Relaxed structures: I-43d Bi4Ge3O12(100) on I-4 Cu2ZnSnS4(001)

1 cell of Bi4Ge3O12(100) on 4 of Cu2ZnSnS4(001), with [001] along [010]; the film is strained by +3.1% and +3.1% in the plane and −1.3% along its normal. The learned potential PET-MAD placed the film on the substrate, for up to three pairs of terminations. DFT then relaxed up to 6 Å on each side of the interface, with the rest of the substrate held and the rest of the film rigid, and the same atoms of each slab alone.

The interface (28 Bi, 40 Cu, 21 Ge, 84 O, 80 S, 20 Sn and 20 Zn atoms), relaxed in r2SCAN+rVV10:
293
Lattice="0 10.7916 0 -10.7916 0 0 0 0 60.48" pbc="T T F"
Sn -2.011 4.812 6.73
Sn -7.406 10.207 6.73
Cu -0.123 2.827 7.649
Cu -5.519 8.223 7.649
S -1.452 1.192 7.849
S -9.342 4.235 7.848
S -6.848 6.588 7.849
S -3.946 9.631 7.848
S -6.6 1.425 7.932
S -1.204 6.821 7.932
S -4.053 4.078 7.95
S -9.449 9.474 7.95
Zn -8.119 2.724 9.021
Zn -2.723 8.12 9.021
Cu -10.753 0.103 9.121
Zn -2.779 2.567 9.105
Cu -5.357 5.498 9.121
Zn -8.175 7.963 9.105
Cu -0.026 5.345 9.182
Cu -5.422 10.74 9.182
S -9.345 1.289 10.521
S -1.45 4.073 10.536
S -6.769 4.155 10.466
S -3.949 6.685 10.521
S -6.846 9.469 10.536
S -1.373 9.551 10.466
S -4.024 1.192 10.555
S -9.42 6.588 10.555
Sn -5.405 2.707 11.846
Sn -0.009 8.102 11.846
Sn -10.785 2.693 11.863
Cu -8.054 5.356 11.898
Cu -2.689 5.389 11.905
Sn -5.389 8.089 11.863
Cu -8.085 10.785 11.905
Cu -2.658 10.752 11.898
S -6.823 1.305 13.296
S -1.428 1.305 13.296
S -9.364 4.091 13.296
S -3.968 4.091 13.296
S -6.823 6.701 13.296
S -1.428 6.701 13.296
S -9.364 9.486 13.296
S -3.968 9.486 13.296
Zn -5.396 0 14.596
Zn 0 0 14.596
Cu -8.094 2.698 14.596
Cu -2.698 2.698 14.596
Zn -5.396 5.396 14.596
Zn 0 5.396 14.596
Cu -8.094 8.094 14.596
Cu -2.698 8.094 14.596
S -9.486 1.428 15.896
S -4.091 1.428 15.896
S -6.701 3.968 15.896
S -1.305 3.968 15.896
S -9.486 6.823 15.896
S -4.091 6.823 15.896
S -6.701 9.364 15.896
S -1.305 9.364 15.896
Sn -8.094 0 17.289
Sn -2.698 0 17.289
Cu -5.396 2.698 17.289
Cu 0 2.698 17.289
Sn -8.094 5.396 17.289
Sn -2.698 5.396 17.289
Cu -5.396 8.094 17.289
Cu 0 8.094 17.289
S -6.666 1.393 18.681
S -1.27 1.393 18.681
S -9.521 4.003 18.681
S -4.125 4.003 18.681
S -6.666 6.789 18.681
S -1.27 6.789 18.681
S -9.521 9.399 18.681
S -4.125 9.399 18.681
Cu -5.396 0 19.981
Cu 0 0 19.981
Zn -8.094 2.698 19.981
Zn -2.698 2.698 19.981
Cu -5.396 5.396 19.981
Cu 0 5.396 19.981
Zn -8.094 8.094 19.981
Zn -2.698 8.094 19.981
S -9.399 1.27 21.281
S -4.003 1.27 21.281
S -6.789 4.125 21.281
S -1.393 4.125 21.281
S -9.399 6.666 21.281
S -4.003 6.666 21.281
S -6.789 9.521 21.281
S -1.393 9.521 21.281
Cu -8.094 0 22.673
Cu -2.698 0 22.673
Sn -5.396 2.698 22.673
Sn 0 2.698 22.673
Cu -8.094 5.396 22.673
Cu -2.698 5.396 22.673
Sn -5.396 8.094 22.673
Sn 0 8.094 22.673
S -6.823 1.305 24.065
S -1.428 1.305 24.065
S -9.364 4.091 24.065
S -3.968 4.091 24.065
S -6.823 6.701 24.065
S -1.428 6.701 24.065
S -9.364 9.486 24.065
S -3.968 9.486 24.065
Zn -5.396 0 25.365
Zn 0 0 25.365
Cu -8.094 2.698 25.365
Cu -2.698 2.698 25.365
Zn -5.396 5.396 25.365
Zn 0 5.396 25.365
Cu -8.094 8.094 25.365
Cu -2.698 8.094 25.365
S -9.486 1.428 26.665
S -4.091 1.428 26.665
S -6.701 3.968 26.665
S -1.305 3.968 26.665
S -9.486 6.823 26.665
S -4.091 6.823 26.665
S -6.701 9.364 26.665
S -1.305 9.364 26.665
Cu -0.103 2.589 28.015
Sn -8.11 5.372 28.02
Cu -5.304 8.183 28.027
Sn -2.678 0.017 28.071
Cu -5.329 2.762 28.061
Sn -2.69 5.398 28.103
Cu -0.022 8.083 28.061
Sn -8.112 10.785 28.089
S -9.604 3.963 29.283
S -6.629 6.816 29.293
S -6.707 1.515 29.409
S -1.277 1.365 29.533
S -4.117 4.014 29.548
S -1.18 6.737 29.5
S -9.61 9.404 29.502
S -4.022 9.373 29.501
Cu -5.325 0.12 30.569
Zn -8.259 7.815 30.584
Zn -8.135 2.865 30.695
Cu -5.506 5.409 30.719
Cu -10.688 5.281 30.828
Zn -2.483 8.125 30.837
Zn -2.616 2.707 30.9
Cu -10.768 0.046 30.958
S -6.929 9.53 31.563
S -4.335 1.582 32.033
S -7.258 4.64 31.979
S -8.881 6.069 32.038
S -9.662 1.741 32.094
S -3.944 6.699 32.071
S -1.414 4.191 32.183
S -1.039 9.241 32.228
Cu -8.297 0.163 32.332
Sn -5.455 8.335 32.977
Cu -2.97 5.245 33.382
Sn -10.119 3.809 33.599
Ge -3.996 0.703 34.009
O -6.621 7.163 33.978
O -4.522 9.748 34.046
Bi -2.119 9.035 34.517
O -2.445 0.359 34.81
Bi -7.393 0.809 35.036
Bi -5.67 3.867 35.024
O -5.014 1.61 35.101
O -3.339 4.415 35.133
O -7.569 2.85 35.273
O -8.909 6.633 35.441
O -9.454 0.841 35.634
Ge -7.24 7.165 35.606
O -1.137 6.016 35.697
O -0.297 9.229 35.701
O -7.102 8.8 36.216
O -6.169 5.93 36.291
Ge -2.301 4.894 36.437
Ge -10.311 10.519 36.631
Bi -10.451 7.119 36.723
O -6.951 0.71 37.136
O -5.421 3.456 37.13
O -1.435 3.54 37.194
O -0.545 0.842 37.534
Bi -2.744 1.14 37.534
Bi -10.118 3.031 37.458
O -3.201 5.676 37.755
O -9.416 9.579 37.835
Ge -6.284 2.142 37.936
O -2.882 9.828 37.898
O -9.846 5.22 37.975
Bi -5.316 5.771 38.307
Bi -7.235 9.296 38.279
O -7.797 7.134 38.436
O -4.968 7.921 38.509
O -4.947 1.387 38.808
O -7.653 2.848 38.784
Ge -8.998 6.145 39.226
Ge -3.614 8.855 39.154
O -2.301 1.425 39.63
O -10.402 2.844 39.567
O -10.324 7.09 39.911
O -2.303 7.91 39.912
Bi -1.876 5.765 40.074
Bi -10.75 9.235 40.074
Ge -0.919 2.103 40.484
O -8.265 5.202 40.47
O -4.016 5.549 40.498
O -8.611 9.451 40.497
O -4.363 9.798 40.469
Bi -4.577 1.145 40.894
Bi -8.05 3.062 40.894
O -6.724 0.721 41.053
O -5.905 3.49 41.054
O -0.178 0.762 41.358
O -1.658 3.444 41.358
Ge -4.971 4.803 41.774
Ge -7.656 10.198 41.774
O -1.658 6.16 42.191
O -0.179 8.842 42.191
O -5.905 6.115 42.494
O -6.724 8.884 42.493
Bi -8.05 6.541 42.656
Bi -4.579 8.459 42.656
O -8.612 0.153 43.052
O -4.016 4.057 43.051
O -8.265 4.401 43.08
Ge -0.918 7.501 43.066
O -4.36 10.598 43.079
Bi -10.751 0.368 43.475
Bi -1.876 3.84 43.475
O -2.301 1.695 43.638
O -10.326 2.514 43.637
O -10.37 6.761 43.941
O -2.259 8.24 43.941
Ge -3.615 0.761 44.357
Ge -9.012 3.447 44.356
O -7.657 6.76 44.773
O -4.974 8.239 44.772
O -4.929 1.695 45.075
O -7.698 2.514 45.076
Bi -7.272 0.369 45.238
Bi -5.354 3.84 45.237
O -9.758 4.402 45.633
Ge -6.314 7.499 45.647
O -2.869 10.598 45.634
O -9.411 0.154 45.661
O -3.215 4.056 45.661
Bi -9.973 6.541 46.057
Bi -2.654 8.458 46.058
O -1.328 6.117 46.217
O -0.509 8.885 46.218
O -5.574 6.158 46.522
O -7.054 8.84 46.522
Ge -2.295 4.838 46.936
Ge -10.329 10.181 46.938
O -5.789 3.507 47.317
O -7.038 0.753 47.372
O -0.486 0.61 47.747
Bi -2.686 1.143 47.678
Bi -9.955 3.184 47.878
O -1.425 3.683 47.958
O -3.126 9.819 48.044
O -9.397 9.443 48.235
Ge -6.415 2.11 48.339
O -3.267 5.498 48.257
O -9.941 5.342 48.361
Bi -5.51 5.717 48.619
Bi -7.212 9.204 48.6
O -5.006 7.865 48.738
O -4.644 1.719 48.771
O -7.685 7.045 48.795
O -7.842 3.231 48.852
Ge -3.765 8.917 49.438
Ge -9.071 6.279 49.626
O -2.289 0.97 49.791
O -10.391 2.692 49.944
Bi -0.434 9.36 50.026
O -6.715 1.35 50.071
Bi -1.909 5.089 50.111
O -2.319 8.196 50.121
O -10.19 7.449 50.322
O -4.765 9.91 50.459
Ge -0.983 1.82 50.674
Bi -4.658 1.197 50.798
O -8.432 5.21 50.83
O -3.882 5.479 50.869
Bi -8.055 3.109 50.973
O -5.867 3.672 51.115
O -1.976 3.228 51.171
O -0.285 0.425 51.457
Ge -4.792 4.62 52.093
O -4.624 4.669 53.716

The strained slab of I-43d Bi4Ge3O12(100) alone (28 Bi, 21 Ge and 84 O atoms), relaxed in r2SCAN+rVV10:
133
Lattice="0 10.7916 0 -10.7916 0 0 0 0 34.56" pbc="T T F"
O -4.02 0.528 6.681
Ge -3.845 0.566 8.3
O -7.973 6.899 8.872
O -5.186 8.602 9.163
O -4.616 1.668 9.41
Bi -5.284 3.805 9.36
O -2.879 10.389 9.383
O -3.208 4.3 9.469
Bi -7.228 0.414 9.561
Ge -6.584 7.586 9.662
O -9.295 0.524 9.844
O -0.966 6.018 10.032
Bi -3.312 8.48 10.208
O -0.231 8.891 10.233
O -7.07 2.494 10.262
Bi -9.833 7.027 10.324
O -5.699 6.197 10.369
O -7.44 8.904 10.539
Ge -2.138 4.893 10.694
Ge -10.295 10.344 10.893
O -1.385 3.496 11.521
O -5.198 3.646 11.482
O -6.759 0.437 11.603
O -0.546 0.804 11.583
Bi -2.704 1.313 11.698
Bi -10.024 3.007 11.704
Ge -6.319 2.208 11.984
O -3.085 5.751 11.961
O -2.932 9.852 12.041
O -9.813 5.18 12.099
O -9.385 9.722 12.286
Bi -5.234 5.749 12.43
O -4.745 8.008 12.37
O -7.881 7.075 12.505
Bi -7.283 9.264 12.663
O -4.913 1.577 12.989
O -7.67 2.851 12.953
Ge -9.049 6.122 13.38
Ge -3.593 8.892 13.38
O -2.265 1.388 13.799
O -10.376 2.835 13.778
O -10.331 7.107 14.098
O -2.31 7.926 14.099
Bi -1.883 5.782 14.261
Bi -10.757 9.252 14.26
Ge -0.926 2.12 14.671
O -8.272 5.219 14.657
O -4.022 5.566 14.684
O -8.618 9.468 14.684
O -4.37 9.815 14.656
Bi -4.584 1.162 15.081
Bi -8.057 3.079 15.081
O -6.731 0.738 15.24
O -5.912 3.506 15.241
O -0.185 0.779 15.545
O -1.665 3.461 15.545
Ge -4.978 4.819 15.961
Ge -7.663 10.215 15.961
O -1.665 6.176 16.378
O -0.186 8.858 16.378
O -5.912 6.132 16.681
O -6.731 8.9 16.68
Bi -8.057 6.557 16.843
Bi -4.586 8.475 16.843
O -8.619 0.169 17.238
O -4.023 4.074 17.238
O -8.272 4.418 17.266
Ge -0.925 7.517 17.252
O -4.367 10.615 17.266
Bi -10.758 0.385 17.662
Bi -1.883 3.857 17.661
O -2.308 1.711 17.825
O -10.333 2.53 17.824
O -10.377 6.777 18.128
O -2.266 8.257 18.128
Ge -3.622 0.778 18.544
Ge -9.019 3.463 18.543
O -7.663 6.777 18.96
O -4.981 8.256 18.959
O -4.936 1.711 19.262
O -7.705 2.531 19.262
Bi -7.279 0.386 19.424
Bi -5.361 3.856 19.424
O -9.418 0.17 19.848
O -3.222 4.072 19.848
O -9.765 4.419 19.82
Ge -6.322 7.516 19.834
O -2.876 10.614 19.821
Bi -9.98 6.557 20.244
Bi -2.661 8.475 20.244
O -1.335 6.133 20.404
O -0.516 8.902 20.405
O -5.581 6.175 20.708
O -7.061 8.857 20.709
Ge -2.302 4.855 21.122
Ge -10.336 10.197 21.124
O -5.796 3.524 21.504
O -7.045 0.77 21.558
O -0.493 0.627 21.934
Bi -2.693 1.159 21.865
Bi -9.962 3.201 22.065
O -1.432 3.7 22.145
O -3.133 9.836 22.231
O -3.273 5.514 22.444
O -9.404 9.459 22.422
Ge -6.422 2.127 22.526
O -9.948 5.358 22.548
Bi -5.517 5.734 22.805
Bi -7.219 9.221 22.787
O -5.013 7.882 22.925
O -4.651 1.736 22.958
O -7.849 3.248 23.039
O -7.692 7.062 22.982
Ge -3.772 8.934 23.625
Ge -9.078 6.296 23.813
O -2.296 0.986 23.978
O -10.398 2.708 24.131
Bi -0.441 9.376 24.213
O -6.722 1.367 24.258
Bi -1.917 5.106 24.298
O -2.326 8.213 24.308
O -10.197 7.465 24.509
O -4.772 9.927 24.646
Ge -0.99 1.836 24.861
Bi -4.665 1.214 24.984
O -8.44 5.227 25.017
O -3.889 5.495 25.056
Bi -8.062 3.126 25.159
O -5.874 3.689 25.302
O -1.984 3.245 25.358
O -0.293 0.441 25.644
Ge -4.799 4.636 26.28
O -4.631 4.686 27.902

The interface (28 Bi, 40 Cu, 21 Ge, 84 O, 80 S, 20 Sn and 20 Zn atoms), relaxed in r2SCAN+rVV10:
293
Lattice="0 10.7916 0 -10.7916 0 0 0 0 60.48" pbc="T T F"
Cu -8.123 2.717 6.96
Cu -2.728 8.113 6.96
Zn -5.363 5.356 7.133
Zn -10.758 10.752 7.133
S -4.12 1.39 7.516
S -1.291 3.991 7.52
S -9.515 6.786 7.516
S -6.687 9.386 7.52
S -9.485 1.464 7.916
S -6.708 3.915 7.912
S -4.09 6.86 7.916
S -1.312 9.31 7.912
Sn -2.937 0.2 9.098
Cu -5.159 2.522 9.13
Cu -0.228 2.874 9.133
Sn -2.445 5.202 9.108
Sn -8.333 5.595 9.098
Cu -10.554 7.917 9.13
Cu -5.623 8.27 9.133
Sn -7.841 10.598 9.108
S -6.633 1.398 10.508
S -1.304 1.371 10.504
S -9.545 4.002 10.502
S -4.093 4.032 10.5
S -6.7 6.767 10.504
S -1.238 6.794 10.508
S -9.489 9.428 10.5
S -4.149 9.398 10.502
Cu -0.005 0.002 11.793
Zn -8.094 2.699 11.781
Zn -2.701 2.701 11.81
Cu -5.401 5.397 11.793
Cu 0.001 5.392 11.825
Zn -8.097 8.097 11.81
Zn -2.698 8.095 11.781
Cu -5.395 10.788 11.825
S -9.399 1.27 13.101
S -4.003 1.27 13.101
S -6.789 4.125 13.101
S -1.393 4.125 13.101
S -9.399 6.666 13.101
S -4.003 6.666 13.101
S -6.789 9.521 13.101
S -1.393 9.521 13.101
Cu -8.094 0 14.493
Cu -2.698 0 14.493
Sn -5.396 2.698 14.493
Sn 0 2.698 14.493
Cu -8.094 5.396 14.493
Cu -2.698 5.396 14.493
Sn -5.396 8.094 14.493
Sn 0 8.094 14.493
S -6.823 1.305 15.885
S -1.428 1.305 15.885
S -9.364 4.091 15.885
S -3.968 4.091 15.885
S -6.823 6.701 15.885
S -1.428 6.701 15.885
S -9.364 9.486 15.885
S -3.968 9.486 15.885
Zn -5.396 0 17.185
Zn 0 0 17.185
Cu -8.094 2.698 17.185
Cu -2.698 2.698 17.185
Zn -5.396 5.396 17.185
Zn 0 5.396 17.185
Cu -8.094 8.094 17.185
Cu -2.698 8.094 17.185
S -9.486 1.428 18.485
S -4.091 1.428 18.485
S -6.701 3.968 18.485
S -1.305 3.968 18.485
S -9.486 6.823 18.485
S -4.091 6.823 18.485
S -6.701 9.364 18.485
S -1.305 9.364 18.485
Sn -8.094 0 19.878
Sn -2.698 0 19.878
Cu -5.396 2.698 19.878
Cu 0 2.698 19.878
Sn -8.094 5.396 19.878
Sn -2.698 5.396 19.878
Cu -5.396 8.094 19.878
Cu 0 8.094 19.878
S -6.666 1.393 21.27
S -1.27 1.393 21.27
S -9.521 4.003 21.27
S -4.125 4.003 21.27
S -6.666 6.789 21.27
S -1.27 6.789 21.27
S -9.521 9.399 21.27
S -4.125 9.399 21.27
Cu -5.396 0 22.57
Cu 0 0 22.57
Zn -8.094 2.698 22.57
Zn -2.698 2.698 22.57
Cu -5.396 5.396 22.57
Cu 0 5.396 22.57
Zn -8.094 8.094 22.57
Zn -2.698 8.094 22.57
S -9.399 1.27 23.87
S -4.003 1.27 23.87
S -6.789 4.125 23.87
S -1.393 4.125 23.87
S -9.399 6.666 23.87
S -4.003 6.666 23.87
S -6.789 9.521 23.87
S -1.393 9.521 23.87
Cu -8.094 0 25.262
Cu -2.698 0 25.262
Sn -5.396 2.698 25.262
Sn 0 2.698 25.262
Cu -8.094 5.396 25.262
Cu -2.698 5.396 25.262
Sn -5.396 8.094 25.262
Sn 0 8.094 25.262
S -6.823 1.305 26.654
S -1.428 1.305 26.654
S -9.364 4.091 26.654
S -3.968 4.091 26.654
S -6.823 6.701 26.654
S -1.428 6.701 26.654
S -9.364 9.486 26.654
S -3.968 9.486 26.654
Cu -8.075 2.714 27.949
Cu -8.138 8.06 27.935
Cu -2.708 8.084 27.946
Zn -0.022 10.783 27.942
Zn -5.397 0.001 27.973
Cu -2.69 2.706 27.989
Zn -10.787 5.403 27.967
Zn -5.384 5.396 27.955
S -9.515 1.441 29.2
S -4.107 6.83 29.244
S -6.728 9.32 29.217
S -1.251 9.29 29.235
S -4.066 1.404 29.287
S -6.702 3.969 29.269
S -1.333 4.04 29.3
S -9.49 6.843 29.314
Cu -0.157 2.575 30.509
Cu -5.462 8.049 30.649
Sn -2.758 10.57 30.628
Sn -8.114 10.781 30.571
Cu -5.367 2.696 30.692
Sn -8.007 5.485 30.657
Sn -2.674 5.534 30.737
Cu -0.015 8.055 30.753
S -1.34 1.31 31.941
S -6.982 1.559 31.952
S -4.271 4.274 32.073
S -4.123 9.226 32.054
S -9.545 9.513 32.102
S -9.549 4.191 32.19
S -6.611 6.732 32.198
S -1.387 6.934 32.18
Cu -5.399 0.161 32.348
Zn -3.218 2.405 32.519
Zn -8 8.215 33.109
Cu -0.459 5.275 33.266
O -4.232 1.304 33.655
Ge -8.266 3.817 33.984
O -6.59 3.347 34.066
Bi -8.382 0.388 34.74
O -9.209 2.593 34.834
Bi -0.647 2.019 34.905
O -0.787 4.485 35.034
O -8.025 8.84 34.971
O -7.979 5.222 35.099
O -3.242 9.814 35.109
Ge -4.003 0.614 35.21
O -10.391 0.173 35.332
Bi -5.795 4.839 35.426
O -2.723 6.586 35.518
O -5.915 7.064 35.642
O -5.61 0.53 35.923
O -2.847 1.738 35.986
Ge -1.617 5.433 36.236
Ge -7.237 8.016 36.308
Bi -3.821 8.21 36.288
O -8.268 0.657 36.896
O -0.273 2.293 37.01
O -0.337 6.304 37.146
Bi -9.047 5.011 37.24
O -8.503 7.178 37.21
Bi -10.648 8.485 37.259
O -2.473 4.474 37.465
O -6.69 4.694 37.548
O -6.433 9.028 37.522
Ge -9.719 1.343 37.672
O -2.022 8.655 37.728
Bi -6.13 0.407 37.963
Bi -2.61 2.362 38.045
O -4.761 2.774 38.171
O -3.939 10.69 38.162
O -10.444 10.754 38.506
O -8.955 2.663 38.566
Ge -5.696 4.068 38.9
Ge -2.988 9.484 38.968
O -10.459 8.118 39.338
O -8.999 5.42 39.384
O -4.748 5.389 39.649
O -3.928 8.159 39.648
Bi -2.603 5.815 39.811
Bi -6.073 7.733 39.81
O -6.636 3.329 40.206
O -2.387 3.676 40.234
Ge -9.733 6.773 40.22
O -6.29 9.872 40.234
O -2.04 10.218 40.207
Bi -8.774 3.114 40.63
Bi -10.692 10.433 40.631
O -8.35 0.968 40.79
O -0.327 1.786 40.791
O -0.282 6.033 41.095
O -8.392 7.513 41.095
Ge -7.036 0.035 41.511
Ge -1.641 2.72 41.511
O -2.998 6.034 41.927
O -5.68 7.513 41.927
O -5.721 0.967 42.23
O -2.953 1.786 42.231
Bi -5.297 3.113 42.393
Bi -3.378 10.432 42.393
O -7.436 3.331 42.816
O -0.895 3.676 42.788
Ge -4.339 6.773 42.802
O -7.782 9.871 42.788
O -1.239 10.218 42.816
Bi -0.678 5.815 43.211
Bi -7.998 7.732 43.212
O -9.324 5.39 43.375
O -10.143 8.157 43.374
O -5.078 5.432 43.678
O -3.599 8.113 43.678
Ge -8.391 4.077 44.093
Ge -0.285 9.471 44.093
O -3.598 0.035 44.51
O -5.077 2.717 44.509
O -9.324 2.763 44.812
O -10.143 10.785 44.812
Bi -7.999 0.419 44.974
Bi -0.678 2.337 44.974
Ge -4.337 1.377 45.384
O -0.894 4.476 45.398
O -7.436 4.822 45.371
O -1.24 8.724 45.37
O -7.783 9.072 45.398
Bi -5.296 5.037 45.794
Bi -3.379 8.51 45.794
O -2.954 6.364 45.954
O -5.723 7.182 45.955
O -5.678 0.638 46.259
O -2.996 2.118 46.258
Ge -1.676 5.396 46.672
Ge -7.019 8.154 46.674
O -8.382 0.654 47.108
O -0.345 1.903 47.054
Bi -8.772 5.006 47.414
O -8.24 7.206 47.484
Bi -0.022 8.528 47.614
O -0.521 6.266 47.694
O -6.657 4.566 47.781
O -2.336 4.425 47.994
O -6.281 9.085 47.972
Ge -9.74 1.277 48.076
O -2.18 8.541 48.098
Bi -6.042 0.48 48.336
Bi -2.555 2.182 48.355
O -3.883 0.006 48.531
O -4.703 2.686 48.475
O -9.349 3.048 48.508
O -0.069 10.641 48.588
Ge -5.755 3.926 49.174
Ge -3.117 9.412 49.363
O -8.599 5.402 49.528
O -10.321 8.092 49.68
O -8.979 0.976 49.808
Bi -1.927 5.782 49.848
Bi -6.198 7.257 49.762
O -5.034 5.373 49.857
O -4.287 8.293 50.059
O -6.748 2.927 50.195
Ge -9.449 6.708 50.41
Bi -8.827 3.034 50.534
O -2.317 3.809 50.606
O -2.048 10.05 50.567
Bi -10.739 10.428 50.709
O -0.51 1.825 50.852
O -0.066 5.715 50.908
O -8.054 7.406 51.194
Ge -1.458 2.899 51.829
O -1.507 3.067 53.452
